Relaxed point defects in Ag2CdSnTe3S (Cm)

Each is one defect in a periodic cell, named by the atoms that it adds and removes. Nearby atoms may have rearranged, and its site needn't be the most stable one. Unless it was free, the lattice is the bulk crystal's, which may come from another functional.

Sb in place of one Te atom (Ag12Cd6S6SbSn6Te17, charge +1), loosely relaxed in r2SCAN+rVV10:
48
Lattice="4.2886 8.9203 -6.316 4.4285 8.9203 6.3143 8.7171 -8.9203 -0.0017" pbc="T T T"
S 8.651 4.541 -4.978
S 12.94 0.071 -4.784
Cd 10.788 4.481 -3.52
Sn 10.885 0.045 -3.398
Sn 6.761 4.453 -3.42
Cd 6.413 8.906 -3.39
Sb 10.391 2.315 -1.771
Te 6.565 -2.164 -1.675
Te 10.906 -2.174 -1.74
Te 7.386 2.192 -1.729
Te 2.389 2.257 -1.695
Te 6.486 6.611 -1.698
Te 10.847 6.649 -1.683
Te 6.121 11.16 -1.658
Te 15.277 6.55 -1.62
Te 10.764 11.128 -1.64
Ag 8.413 10.878 -0.156
Ag 8.843 -6.917 -0.082
Ag 4.307 -2.369 -0.131
Ag 13.012 6.253 -0.056
Ag 8.652 7.089 -0.072
Ag 8.763 -1.967 -0.036
Ag 4.51 2.399 0.039
Ag 12.533 2.406 0.02
Ag 4.295 6.419 0.023
Ag 13.002 11.366 -0.039
Ag 8.668 15.848 0.148
Ag 9.149 2.062 0.723
Te 13.237 8.81 1.076
Te 8.861 -4.444 1.236
Te 4.519 -0.01 1.331
Te 4.492 8.908 1.29
Te 8.924 13.301 1.272
Te 8.849 4.662 1.412
S 4.356 4.426 1.523
S 13.037 4.362 1.549
S 8.744 9.01 1.513
S 8.758 -0.152 1.687
Cd 10.994 8.874 2.781
Sn 2.329 4.409 2.949
Cd 15.267 4.494 2.882
Cd 6.486 4.49 3.01
Sn 6.745 8.959 2.954
Cd 10.976 -0.07 3.063
Sn 6.704 -0.025 3.056
Sn 11.093 4.497 3.056
Te 6.497 6.797 4.65
Te 10.981 2.262 4.681

Sb in place of one Te atom (Ag24Cd12S12SbSn12Te35, charge -1), relaxed in r2SCAN+rVV10:
96
Lattice="-0.0699 13.3805 -6.3151 -8.5772 0 12.6319 8.857 0 12.6285" pbc="T T T"
S -0.087 13.352 -4.789
Te 2.138 11.141 -1.682
Te -2.196 11.162 -1.725
Ag -0.046 1.978 0.048
Ag -0.055 6.954 0.013
Ag -0.076 10.944 0.011
Te 0.164 4.476 1.262
S -0.006 8.947 1.523
S 4.364 13.374 1.527
Cd 2.183 8.92 2.905
Cd -2.171 4.308 2.962
Sn 2.369 4.449 2.958
Sn -1.985 8.933 2.99
Sn -6.34 13.362 2.998
Sn 2.364 13.357 2.976
Sn -1.96 0.128 3.085
Te 2.239 2.248 4.623
Te -2.133 6.691 4.587
Te 2.215 6.662 4.617
Te -6.512 11.145 4.647
Te 2.233 11.147 4.643
Te 6.572 11.132 4.635
Te -2.134 11.17 4.614
Sb -2.169 2.266 4.793
Ag -4.369 1.929 6.264
Ag 4.387 1.984 6.33
Ag 0.016 2.538 6.28
Ag 0.009 6.44 6.305
Ag -4.304 6.914 6.307
Ag 4.376 6.923 6.308
Ag -4.324 10.902 6.31
Ag 4.389 10.912 6.341
Ag 0.026 11.392 6.313
Te 0.257 0.055 7.55
Te -4.135 4.433 7.578
Te 4.602 4.455 7.597
Te 0.241 8.915 7.584
Te -4.128 13.375 7.59
Te 4.639 13.354 7.621
S -4.313 0 7.835
S -4.284 8.911 7.826
S 4.423 8.904 7.832
S 0.096 4.484 7.864
Cd -2.088 0.012 9.167
Cd -6.445 4.462 9.233
Cd 2.278 4.459 9.249
Cd -2.094 8.918 9.212
Cd 6.621 8.932 9.218
Sn 6.806 4.445 9.309
Sn -1.917 4.457 9.274
Sn -6.263 8.929 9.295
Sn 2.446 8.936 9.295
Te -2.065 2.243 10.929
Te 2.315 2.199 10.947
Te -2.072 6.671 10.936
Te 6.648 6.673 10.939
Te 2.298 11.15 10.948
Te -2.067 11.167 10.937
Te -6.447 2.208 10.955
Te 6.648 2.238 10.966
Te -6.438 6.719 10.951
Te 2.301 6.725 10.952
Ag 0.105 1.983 12.62
Ag -4.265 2.468 12.621
Ag -4.265 6.446 12.628
Ag 4.463 6.463 12.639
Ag 0.094 6.933 12.626
Ag 0.099 10.905 12.63
Ag -4.267 11.393 12.63
Ag 4.492 11.403 12.614
Ag 4.456 2.436 12.681
Te 0.305 4.458 13.896
Te -4.049 8.918 13.905
Te 4.667 8.933 13.909
Te 0.309 13.376 13.913
S 0.15 -0.001 14.147
S -4.213 4.458 14.142
S 4.498 4.472 14.135
S 0.143 8.917 14.151
Cd -6.418 0.007 15.52
Cd 2.369 0.01 15.51
Cd -2.024 4.459 15.527
Cd 2.342 8.91 15.537
Sn -1.838 -0.001 15.595
Sn 2.529 4.454 15.589
Sn -1.84 8.924 15.609
Te 2.305 2.252 17.245
Te -2.01 2.211 17.251
Te -1.995 6.706 17.259
Te 2.366 6.66 17.257
Ag 0.173 6.432 18.946
Ag 0.139 2.473 18.963
Ag 0.152 11.378 18.961
Te 0.387 8.9 20.218
S 0.212 4.457 20.479
Cd -1.955 0.003 21.858

Sb in place of one Te atom (Ag24Cd12S12SbSn12Te35, atomic moments summing to 0.6 μB), relaxed in r2SCAN+rVV10:
96
Lattice="-0.0699 13.3805 -6.3151 -8.5772 0 12.6319 8.857 0 12.6285" pbc="T T T"
S -0.094 13.357 -4.802
Te 2.158 11.134 -1.684
Te -2.2 11.161 -1.729
Ag -0.043 1.972 0.019
Ag -0.062 6.97 -0.02
Ag -0.058 10.892 -0.028
Te 0.152 4.483 1.224
Te 0.157 13.351 1.281
S -0.004 8.934 1.528
S -4.364 13.369 1.531
Cd -2.17 4.395 2.908
Cd 2.188 8.921 2.907
Sn -1.974 0.088 3.039
Sn 2.328 4.471 2.956
Sn -1.988 8.946 2.987
Sn -6.351 13.373 2.987
Sn 2.377 13.375 2.977
Te 2.108 2.247 4.605
Te -2.142 6.708 4.595
Te 2.209 6.668 4.633
Te 6.577 11.146 4.613
Te -6.5 11.164 4.643
Te 2.23 11.167 4.639
Sb -2.081 2.302 4.732
Te -2.137 11.156 4.656
Ag 4.323 1.983 6.251
Ag -0.006 6.47 6.305
Ag 4.384 6.921 6.306
Ag -4.311 6.959 6.295
Ag -4.337 10.925 6.333
Ag 4.399 10.9 6.322
Ag 0.041 11.409 6.331
Ag -4.221 2.02 6.392
Ag 0.037 2.478 6.44
Te 4.587 4.44 7.555
Te -4.128 4.508 7.625
Te 0.226 8.929 7.595
Te 4.623 13.362 7.594
S 4.416 0.018 7.816
S -4.278 8.927 7.838
S 4.413 8.904 7.825
S 0.058 4.513 7.872
Cd -2.108 0.011 9.229
Cd -6.481 4.464 9.232
Cd 2.282 4.471 9.224
Cd -2.098 8.92 9.229
Cd 6.623 8.917 9.185
Cd -6.498 13.361 9.198
Cd 2.284 13.365 9.196
Sn 6.802 4.432 9.263
Sn -1.924 4.479 9.33
Sn -6.261 8.922 9.293
Sn 2.439 8.928 9.296
Te -6.435 2.21 10.949
Te 2.299 2.215 10.94
Te 6.649 2.241 10.944
Te 6.65 6.66 10.905
Te -2.071 2.255 10.963
Te -6.42 6.716 10.955
Te -2.069 6.687 10.981
Te 2.297 6.716 10.954
Te 2.289 11.141 10.954
Te -2.065 11.17 10.954
Ag 0.111 1.988 12.628
Ag -4.276 2.475 12.635
Ag 4.48 6.479 12.627
Ag 0.098 10.908 12.643
Ag -4.257 11.394 12.637
Ag 4.492 11.405 12.606
Ag 4.456 2.441 12.654
Ag -4.267 6.432 12.659
Ag 0.11 6.914 12.65
Te -4.068 0.014 13.925
Te 0.307 4.442 13.93
Te -4.056 8.919 13.902
Te 4.661 8.941 13.906
S 4.506 4.473 14.114
S 0.14 0.017 14.17
S -4.232 4.443 14.179
S 0.143 8.915 14.153
Cd 2.335 8.922 15.538
Sn -1.848 0.003 15.619
Cd -2.034 4.461 15.555
Sn 2.552 4.473 15.594
Sn -1.842 8.927 15.604
Te 2.526 2.241 17.246
Te -1.982 2.211 17.282
Te -1.992 6.717 17.263
Te 2.366 6.671 17.264
Ag 0.268 2.453 18.873
Ag 0.173 6.423 18.944
Ag 0.154 11.37 18.949
Te 0.382 0.005 20.205
Te 0.398 8.896 20.201
S 0.215 4.423 20.442
Cd -1.963 0.014 21.824

One Ag vacancy (Ag15Cd8S8Sn8Te24), relaxed in r2SCAN+rVV10:
63
Lattice="-8.7171 -8.9203 0.0017 -8.7171 8.9203 0.0017 26.0113 0 -12.6354" pbc="T T T"
Ag 17.303 7.013 -12.552
Ag 17.241 -2.173 -12.469
Te 17.505 -4.723 -11.476
Te 13.048 0.039 -11.362
Te 17.457 4.476 -11.365
Te 21.784 0.011 -11.343
S 12.939 -4.485 -11.155
S 8.501 0.17 -11.184
S 17.252 -0.031 -11.133
S 12.929 4.444 -11.125
Cd 15.183 -4.503 -9.843
Cd 10.635 0.032 -9.789
Sn 10.968 -4.447 -9.679
Sn 6.601 -0.003 -9.685
Sn 15.263 -0.015 -9.675
Cd 19.436 0.007 -9.735
Sn 10.91 4.461 -9.707
Cd 15.104 4.454 -9.736
Te 6.465 6.651 -8.059
Te 6.487 -6.722 -8.003
Te 2.087 -2.255 -8.018
Te 6.469 -2.214 -8.005
Te 10.833 -2.214 -8.035
Te 6.439 2.216 -8.017
Te 2.081 2.266 -8.004
Te 10.851 2.258 -8.011
Ag 8.636 2.484 -6.365
Ag 4.3 -6.955 -6.304
Ag -0.102 -2.478 -6.319
Ag 8.66 -2.474 -6.32
Ag 4.268 -1.978 -6.323
Ag 4.262 2.014 -6.311
Ag -0.078 2.483 -6.254
Ag 4.302 6.938 -6.326
Te 4.43 -4.462 -5.03
Te 0.078 -0.014 -5.018
Te 8.816 0.015 -5.042
Te 4.379 4.475 -4.986
S -0.107 -4.47 -4.788
S 4.273 0.014 -4.786
S -0.09 4.486 -4.752
S -4.394 -0.008 -4.748
Cd 2.083 -4.463 -3.404
Cd 6.469 0.015 -3.412
Sn -2.094 -4.431 -3.331
Sn -6.413 -0.027 -3.329
Sn 2.29 0.044 -3.31
Cd -2.229 0.116 -3.308
Sn -2.092 4.448 -3.304
Cd 2.074 4.366 -3.286
Te -10.886 -2.225 -1.677
Te -2.164 -2.22 -1.661
Te -6.508 2.201 -1.678
Te -10.939 2.268 -1.673
Te -6.562 6.708 -1.686
Te -6.809 -6.778 -1.554
Te -6.598 -2.22 -1.643
Te -1.906 2.325 -1.566
Ag -4.235 2.45 -0.115
Ag -13.224 2.5 -0.111
Ag -4.379 -2.463 -0.007
Ag -13.089 -2.447 0.003
Ag -8.729 1.985 -0.013

One interstitial H atom (Ag12Cd6HS6Sn6Te18, charge +1), loosely relaxed in r2SCAN+rVV10:
49
Lattice="4.2886 8.9203 -6.316 4.4285 8.9203 6.3143 8.7171 -8.9203 -0.0017" pbc="T T T"
H 4.258 7.905 -5.289
S 8.687 4.453 -4.785
S 13.046 0.183 -4.655
Cd 10.868 4.516 -3.393
Sn 6.71 4.482 -3.326
Cd 6.705 8.941 -3.286
Sn 10.88 0.036 -3.234
Te 6.582 -2.208 -1.704
Te 2.203 2.215 -1.681
Te 6.534 2.269 -1.692
Te 10.877 2.272 -1.66
Te 6.527 6.675 -1.654
Te 15.121 6.699 -1.744
Te 10.872 6.753 -1.667
Te 6.506 11.228 -1.668
Te 10.85 11.188 -1.691
Te 10.895 -2.2 -1.641
Ag 8.807 15.202 -0.677
Ag 8.679 -6.903 -0.108
Ag 8.701 -1.969 0.033
Ag 8.675 1.99 0.002
Ag 4.359 2.547 -0.007
Ag 13.035 2.489 0.025
Ag 4.338 6.456 0.034
Ag 8.681 6.966 0.028
Ag 8.673 11.004 0.012
Ag 13 11.433 -0.025
Ag 4.516 -2.439 0.138
Ag 12.999 6.461 0.056
Te 8.865 -4.471 1.237
Te 8.92 4.477 1.226
Te 13.234 8.96 1.24
Te 4.597 0.073 1.267
Te 4.537 8.935 1.253
Te 8.863 13.427 1.358
S 8.741 0.026 1.517
S 4.378 4.492 1.544
S 13.083 4.468 1.528
S 8.737 8.99 1.474
Cd 10.94 0.054 2.874
Sn 2.351 4.474 2.94
Cd 6.608 4.482 2.87
Cd 10.894 8.949 2.885
Sn 6.756 8.963 2.927
Sn 6.781 0.041 3
Sn 11.086 4.489 2.973
Cd 15.218 4.473 2.951
Te 10.91 2.275 4.619
Te 6.894 6.747 4.568

One interstitial H atom (Ag12Cd6HS6Sn6Te18, charge -1), loosely relaxed in r2SCAN+rVV10:
49
Lattice="4.2886 8.9203 -6.316 4.4285 8.9203 6.3143 8.7171 -8.9203 -0.0017" pbc="T T T"
S 8.663 4.429 -4.807
S 4.509 8.909 -4.802
Sn 10.925 0.008 -3.721
Cd 10.87 4.303 -3.437
Cd 6.583 8.913 -3.373
Sn 6.695 4.445 -3.33
Te 10.838 11.212 -1.853
Te 10.857 6.61 -1.833
Te 10.996 -2.091 -1.75
Te 11.025 2.108 -1.748
Te 2.172 2.229 -1.696
Te 6.577 6.651 -1.661
Te 6.553 11.185 -1.667
Te 6.548 -2.28 -1.623
Te 6.556 2.277 -1.61
Te 15.283 6.673 -1.631
Ag 8.818 -1.933 -0.088
Ag 8.842 1.951 -0.093
Ag 13.014 6.307 -0.088
Ag 13.007 11.497 -0.146
Ag 4.311 -2.506 0.009
Ag 4.311 2.46 0.02
Ag 13.074 2.533 0.028
Ag 4.353 6.474 0.002
Ag 8.766 6.931 0.005
H 11.086 8.905 0.012
Ag 8.745 10.886 -0.019
Ag 8.759 15.838 0.039
Ag 8.756 -6.914 0.088
Te 12.557 8.917 0.903
Te 8.973 4.436 1.238
Te 8.926 -4.396 1.263
Te 4.577 -0.016 1.253
Te 4.484 8.947 1.272
Te 8.922 13.347 1.288
S 8.79 0.012 1.501
S 4.34 4.476 1.495
S 8.639 8.917 1.535
S 13.143 4.472 1.588
Cd 6.585 4.524 2.769
Sn 6.788 -0.017 2.935
Cd 10.917 -0.003 2.954
Sn 2.383 4.471 2.992
Sn 11.129 4.455 2.999
Sn 6.662 8.937 2.981
Cd 10.753 8.924 3.043
Cd 6.627 13.471 2.998
Te 6.609 6.695 4.585
Te 11.012 2.247 4.687

One interstitial H atom (Ag12Cd6HS6Sn6Te18, atomic moments summing to 0.7 μB), loosely relaxed in r2SCAN+rVV10:
49
Lattice="4.2886 8.9203 -6.316 4.4285 8.9203 6.3143 8.7171 -8.9203 -0.0017" pbc="T T T"
H 4.343 7.909 -5.294
S 8.691 4.447 -4.787
S 4.499 9.15 -4.728
Cd 10.858 4.487 -3.378
Sn 10.943 0.008 -3.291
Sn 6.709 4.487 -3.33
Cd 6.731 8.94 -3.308
Te 6.56 -2.198 -1.7
Te 2.223 2.238 -1.698
Te 6.512 2.273 -1.691
Te 6.535 6.686 -1.659
Te 10.865 6.742 -1.682
Te 15.108 6.712 -1.736
Te 6.514 11.218 -1.668
Te 10.86 11.204 -1.701
Te 10.863 -2.25 -1.585
Te 10.858 2.284 -1.637
Ag 8.79 15.223 -0.642
Ag 8.695 -6.87 -0.149
Ag 8.662 -1.971 0.049
Ag 8.651 1.984 -0.003
Ag 4.354 2.537 0.012
Ag 13.031 2.484 0.002
Ag 4.343 6.452 0.018
Ag 8.689 6.95 0.031
Ag 8.687 10.99 0.001
Ag 13.002 11.412 -0.01
Ag 4.498 -2.45 0.135
Ag 12.985 6.466 0.059
Te 8.921 4.467 1.247
Te 8.846 -4.468 1.258
Te 4.627 0.064 1.266
Te 4.519 8.932 1.253
Te 13.134 8.952 1.254
Te 8.851 13.411 1.365
S 8.745 0.028 1.524
S 4.391 4.492 1.55
S 13.093 4.462 1.523
S 8.71 8.979 1.471
Cd 10.938 0.057 2.876
Sn 2.352 4.477 2.939
Cd 6.607 4.494 2.869
Sn 6.733 8.972 2.931
Cd 10.855 8.957 2.884
Sn 6.789 0.043 3.012
Sn 11.102 4.493 2.98
Cd 15.213 4.51 2.96
Te 10.899 2.27 4.62
Te 6.875 6.753 4.581

One interstitial Cu atom (Ag12Cd6CuS6Sn6Te18, charge +1), relaxed in r2SCAN+rVV10:
49
Lattice="4.2886 8.9203 -6.316 4.4285 8.9203 6.3143 8.7171 -8.9203 -0.0017" pbc="T T T"
S 8.629 4.47 -4.755
S 4.29 8.884 -4.779
Cd 10.838 4.444 -3.398
Cd 6.457 8.904 -3.368
Sn 11.031 0.007 -3.308
Sn 6.63 4.485 -3.321
Te 6.421 -2.218 -1.672
Te 10.861 2.214 -1.661
Te 2.143 2.258 -1.663
Te 6.481 2.272 -1.678
Te 15.074 6.63 -1.697
Te 10.932 6.705 -1.687
Te 10.865 11.149 -1.692
Te 10.853 -2.178 -1.629
Te 6.504 6.676 -1.638
Te 6.451 11.143 -1.631
Ag 8.667 -7.003 0.005
Ag 8.603 -2.022 -0.015
Ag 8.649 2.008 0.001
Ag 4.298 2.51 0.007
Ag 4.307 6.433 0.036
Ag 8.726 6.933 -0.046
Ag 8.662 10.931 -0.032
Ag 12.999 11.457 -0.002
Ag 8.61 15.842 -0.038
Ag 4.303 -2.438 0.12
Ag 12.974 2.467 0.063
Ag 12.918 6.483 0.227
Te 8.848 -4.497 1.235
Te 4.479 0.053 1.304
Te 8.883 4.478 1.262
Te 13.275 8.985 1.284
Te 8.863 13.402 1.262
Te 4.562 8.877 1.4
S 8.836 8.939 1.448
S 8.658 -0.005 1.477
S 13.079 4.433 1.588
S 4.326 4.459 1.566
Cd 10.724 0.093 2.946
Cd 6.56 4.442 2.878
Cd 15.298 4.523 2.945
Cd 10.972 8.949 2.924
Sn 6.696 0.005 2.984
Sn 2.304 4.383 2.965
Sn 11.059 4.491 2.998
Sn 6.911 9.038 2.953
Cu 4.275 7.551 3.646
Te 6.614 6.773 4.566
Te 10.924 2.296 4.673

One interstitial Cu atom (Ag12Cd6CuS6Sn6Te18, charge -1), relaxed in r2SCAN+rVV10:
49
Lattice="4.2886 8.9203 -6.316 4.4285 8.9203 6.3143 8.7171 -8.9203 -0.0017" pbc="T T T"
S 8.544 4.559 -4.737
S 4.418 8.924 -4.704
Cd 10.836 4.365 -3.526
Sn 11.119 -0.045 -3.302
Cd 6.794 0.063 -3.199
Sn 6.591 4.594 -3.226
Cd 6.481 8.973 -3.158
Te 10.939 6.622 -1.81
Te 10.915 11.178 -1.774
Te 10.857 -2.26 -1.664
Te 10.864 2.201 -1.703
Te 6.506 -2.239 -1.582
Te 6.475 2.362 -1.588
Te 15.163 6.635 -1.596
Te 6.479 6.734 -1.424
Te 6.497 11.213 -1.438
Ag 8.793 -7.247 -0.297
Ag 8.805 16.068 -0.214
Ag 4.111 2.424 -0.097
Ag 4.184 -2.409 -0.026
Ag 8.691 2.007 0.038
Ag 8.847 6.954 -0.019
Ag 8.69 -2.175 0.122
Ag 12.958 6.447 0.086
Ag 8.816 11.125 0.068
Ag 12.917 2.372 0.171
Ag 4.195 6.521 0.228
Ag 12.902 11.443 0.156
Te 8.923 -4.706 1.228
S 9.575 9.028 1.234
Te 4.325 0.025 1.317
Te 8.882 4.486 1.297
Te 13.397 8.93 1.291
Te 8.869 13.611 1.312
S 8.48 -0.046 1.453
S 4.244 4.369 1.523
Te 12.703 0.001 1.561
S 12.998 4.461 1.574
Sn 7.152 8.811 2.025
Cd 6.458 4.499 2.845
Cd 15.218 4.407 2.933
Sn 6.551 -0.01 2.966
Cd 10.43 0.043 3.092
Sn 2.311 4.414 3.054
Sn 11.035 4.478 3.05
Cu 4.97 8.809 3.97
Te 6.675 6.848 4.35
Te 6.662 10.868 4.271
Te 10.834 2.32 4.791

One interstitial Cu atom (Ag12Cd6CuS6Sn6Te18, atomic moments summing to 0.6 μB), loosely relaxed in r2SCAN+rVV10:
49
Lattice="4.2886 8.9203 -6.316 4.4285 8.9203 6.3143 8.7171 -8.9203 -0.0017" pbc="T T T"
S 4.299 8.885 -4.776
S 8.627 4.468 -4.749
Cd 10.838 4.445 -3.411
Cd 6.452 8.905 -3.357
Sn 11.042 0.005 -3.304
Sn 6.621 4.489 -3.312
Te 6.429 -2.219 -1.67
Te 10.858 2.221 -1.668
Te 6.498 2.265 -1.67
Te 10.944 6.693 -1.7
Te 15.078 6.653 -1.69
Te 10.87 11.164 -1.699
Te 10.843 -2.185 -1.638
Te 2.124 2.3 -1.621
Te 6.5 6.682 -1.617
Te 6.46 11.146 -1.624
Ag 8.742 6.919 -0.058
Ag 8.641 -7.007 -0.001
Ag 8.603 -2.032 -0.008
Ag 8.66 2.008 0.009
Ag 4.304 2.504 -0.009
Ag 4.292 6.446 0.047
Ag 8.678 10.95 -0.031
Ag 12.987 11.449 0.01
Ag 8.615 15.849 -0.041
Ag 4.306 -2.44 0.115
Ag 12.976 2.473 0.054
Ag 12.917 6.475 0.22
Te 8.847 -4.504 1.246
Te 4.453 0.049 1.304
Te 8.875 4.473 1.269
Te 13.295 8.976 1.283
Te 8.842 13.411 1.277
Te 4.458 8.886 1.402
S 8.948 8.933 1.393
S 8.635 -0.01 1.474
S 13.075 4.431 1.589
S 4.339 4.453 1.559
Cd 10.718 0.089 2.915
Cd 6.554 4.462 2.888
Cd 10.994 8.949 2.917
Sn 6.945 9.047 2.909
Sn 6.679 0.009 2.984
Sn 2.317 4.399 2.97
Sn 11.054 4.482 3.003
Cd 15.282 4.504 2.957
Cu 4.301 7.551 3.642
Te 6.603 6.733 4.595
Te 10.899 2.282 4.674

One interstitial B atom (Ag12BCd6S6Sn6Te18, charge +3), loosely relaxed in r2SCAN+rVV10:
49
Lattice="4.2886 8.9203 -6.316 4.4285 8.9203 6.3143 8.7171 -8.9203 -0.0017" pbc="T T T"
S 13.034 0.112 -4.745
S 8.607 4.382 -4.725
Cd 10.844 4.374 -3.431
Sn 11.045 0.023 -3.297
Sn 6.634 4.515 -3.268
Cd 6.438 8.941 -3.304
Te 15.544 6.749 -1.88
Te 6.276 -2.138 -1.755
Te 11.14 6.647 -1.753
Te 2.106 2.22 -1.7
Te 6.526 2.267 -1.696
Te 10.881 11.119 -1.717
Te 10.844 -2.147 -1.607
Te 10.774 2.201 -1.642
Te 6.585 6.725 -1.596
Te 6.455 11.235 -1.627
Ag 12.923 3.075 -0.327
Ag 8.49 -2.009 -0.155
Ag 8.918 6.92 -0.15
Ag 4.301 2.42 -0.121
Ag 4.343 6.38 -0.055
Ag 8.677 10.88 -0.112
Ag 8.647 -6.92 -0.019
Ag 12.972 11.416 -0.004
Ag 8.604 2.048 0.087
Ag 4.571 -2.484 0.348
Ag 12.925 6.407 0.304
Ag 8.701 15.804 0.446
Te 8.847 -4.434 1.17
Te 8.891 4.523 1.237
Te 13.378 8.928 1.196
Te 4.387 0.044 1.299
Te 8.884 13.288 1.296
S 8.527 -0.034 1.398
S 4.363 4.369 1.434
S 8.951 8.923 1.36
S 13.122 4.399 1.685
Te 4.484 8.559 1.802
Sn 2.347 4.334 2.807
Cd 6.559 4.307 2.771
Cd 11.097 9.019 2.837
Sn 7.117 9.068 2.92
Sn 6.618 -0.026 2.956
Cd 10.421 0.238 2.982
Sn 11.033 4.527 2.996
Cd 6.645 13.472 3.005
B 4.514 7.313 3.585
Te 6.421 6.78 4.524
Te 10.907 2.355 4.691

One interstitial B atom (Ag12BCd6S6Sn6Te18, charge +1), loosely relaxed in r2SCAN+rVV10:
49
Lattice="4.2886 8.9203 -6.316 4.4285 8.9203 6.3143 8.7171 -8.9203 -0.0017" pbc="T T T"
Ag 4.316 7.17 -5.361
S 8.617 4.556 -4.855
S 13.057 0.497 -4.372
Cd 10.903 4.446 -3.579
Sn 6.698 4.512 -3.321
Cd 6.603 8.991 -3.155
Sn 10.975 0.14 -3.137
Te 15.452 6.693 -1.946
Te 6.336 -2.181 -1.682
Te 6.474 2.262 -1.74
Te 11.116 6.641 -1.743
Te 10.98 11.106 -1.724
Te 10.765 -2.151 -1.605
Te 2.008 2.179 -1.65
Te 10.725 2.401 -1.609
Te 6.58 6.661 -1.586
Te 6.53 11.339 -1.609
Ag 4.25 2.44 -0.122
Ag 12.961 2.618 -0.051
Ag 8.898 6.993 -0.109
Ag 8.769 10.941 -0.107
Ag 4.06 -2.357 -0.03
Ag 4.275 6.487 -0.037
Ag 13.302 6.552 -0.007
Ag 13.117 11.447 0.008
Ag 8.492 -2.144 0.063
Ag 8.543 2.048 0.084
Te 8.833 -4.723 1.002
Te 4.549 9.01 1.125
Te 4.46 0.045 1.311
Te 8.913 4.55 1.262
Te 13.341 8.988 1.294
Te 8.856 13.45 1.302
S 8.679 -0.035 1.432
S 4.321 4.435 1.382
S 8.793 8.983 1.434
S 13.1 4.56 1.523
Cd 10.903 0.246 2.717
Cd 6.499 4.243 2.697
Sn 2.268 4.379 2.747
Sn 6.761 9.046 2.823
Sn 6.737 -0.046 2.943
Cd 10.976 8.93 2.855
Sn 11.099 4.531 2.984
Cd 15.223 4.513 2.989
Te 6.411 6.604 4.364
Te 11.013 2.307 4.632
B 4.434 7.36 5.021
Ag 13.063 0.527 5.591

One interstitial B atom (Ag12BCd6S6Sn6Te18, charge -1), loosely relaxed in r2SCAN+rVV10:
49
Lattice="4.2886 8.9203 -6.316 4.4285 8.9203 6.3143 8.7171 -8.9203 -0.0017" pbc="T T T"
S 8.604 4.309 -4.996
S 4.386 8.796 -4.772
Cd 10.803 4.417 -3.797
Sn 11.093 -0.14 -3.347
Cd 6.74 0.235 -3.177
Sn 6.868 4.976 -3.224
Cd 6.404 9.133 -3.242
Te 10.714 2.232 -1.964
Te 2.144 1.918 -1.931
Te 10.968 -2.419 -1.758
Te 10.877 6.512 -1.849
Te 15.293 6.769 -1.682
Te 10.848 10.988 -1.73
Te 6.57 -2.163 -1.64
Te 6.572 2.536 -1.646
Te 6.592 11.382 -1.55
Te 6.543 7.521 -0.863
Ag 12.854 2.909 -0.402
Ag 4.259 2.346 -0.176
Ag 8.809 -7.144 -0.074
Ag 13.034 6.276 -0.117
Ag 4.325 -2.529 -0.02
Ag 8.795 -2.102 -0.015
Ag 8.678 1.798 -0.043
Ag 12.939 11.117 0.032
Ag 8.763 15.685 0.028
Ag 8.786 10.84 0.129
Ag 4.233 6.427 0.232
Ag 9.017 6.787 0.173
Te 12.318 0.272 0.806
B 5.598 8.414 0.896
Te 9.023 -4.611 1.179
Te 4.316 -0.069 1.309
Te 8.952 4.284 1.288
Te 13.301 8.708 1.294
Te 9.043 13.305 1.341
S 8.626 -0.12 1.539
S 4.365 4.306 1.492
S 13.085 4.403 1.554
S 9.147 8.866 1.606
Sn 6.944 8.641 2.688
Cd 6.665 13.176 2.794
Sn 6.596 -0.116 2.918
Cd 6.581 4.341 2.888
Sn 11.113 4.53 3.027
Sn 2.415 4.553 2.977
Cd 10.714 0.181 3.105
Te 6.621 6.597 4.549
Te 10.961 2.396 4.794

One interstitial B atom (Ag12BCd6S6Sn6Te18, atomic moments summing to 0.7 μB), loosely relaxed in r2SCAN+rVV10:
49
Lattice="4.2886 8.9203 -6.316 4.4285 8.9203 6.3143 8.7171 -8.9203 -0.0017" pbc="T T T"
S 8.639 4.649 -4.814
S 4.462 9.023 -4.768
Cd 10.85 4.362 -3.506
Cd 6.79 9.022 -3.509
Sn 11.148 -0.1 -3.443
Sn 6.672 4.516 -3.342
Sn 11.999 8.886 -2.551
Te 10.688 2.085 -1.805
Te 6.441 6.755 -1.756
Te 6.411 -2.155 -1.685
Te 10.709 -2.244 -1.741
Te 2.194 2.131 -1.677
Te 6.487 2.287 -1.704
Te 10.727 6.554 -1.699
Te 6.448 11.247 -1.747
Te 10.722 11.158 -1.705
Te 15.297 7.19 -1.476
B 13.451 8.228 -0.895
Ag 12.885 2.475 -0.206
Ag 12.862 11.782 -0.162
Ag 8.63 -6.986 -0.137
Ag 4.21 6.338 -0.142
Ag 4.154 -2.175 0.02
Ag 12.856 6.232 -0.028
Ag 8.54 6.878 0.002
Ag 8.522 10.884 -0.007
Ag 8.558 -2.036 0.068
Ag 8.59 1.91 0.071
Ag 4.332 2.163 0.109
Ag 8.792 15.848 0.228
Te 4.624 8.89 1.063
Te 13.222 9.133 1.132
Te 8.858 -4.523 1.207
Te 8.866 4.419 1.242
Te 8.86 13.334 1.292
S 4.338 4.361 1.352
S 13.066 4.336 1.503
S 8.658 8.892 1.472
Te 4.927 -0.053 1.553
S 8.865 -0.052 1.586
Cd 11.154 0.266 2.689
Cd 6.477 4.403 2.763
Sn 2.39 4.611 2.932
Sn 6.676 8.875 2.941
Cd 10.765 8.974 2.901
Cd 6.545 13.294 2.929
Sn 11.061 4.578 2.952
Te 10.876 2.374 4.58
Te 6.462 6.636 4.555
